Relaxed structures from a DFT study of a free-standing 0.78 nm thick (001) film of MoSi2 (I4/mmm); 6 atomic layers, both faces Si-terminated and cut 1.29 Å above the next Mo layer, with 9.7 F atoms/nm² adsorbed in an ordered layer on the top face

They can include metastable forms, forms that only their symmetry keeps from distorting, and reference structures, such as a clean host or a free molecule. Many lattices were held, and may come from another functional.

A film (1 F, 2 Mo and 4 Si atoms), relaxed in PBEsol:
7
Lattice="3.2033 0 0 0 3.2033 0 0 0 21.5" pbc="T T F"
Si 1.376 1.378 7.442
Mo 2.977 2.98 8.633
Si 1.376 1.378 9.931
Si 2.977 2.98 11.2
Mo 1.376 1.378 12.486
Si 2.977 2.98 13.786
F 2.977 2.98 15.395

A film (1 F, 2 Mo and 4 Si atoms), relaxed in r2SCAN:
7
Lattice="3.2033 0 0 0 3.2033 0 0 0 21.5" pbc="T T F"
Si 1.376 1.378 7.431
Mo 2.977 2.98 8.645
Si 1.376 1.378 9.932
Si 2.977 2.98 11.208
Mo 1.376 1.378 12.493
Si 2.977 2.98 13.782
F 2.977 2.98 15.381
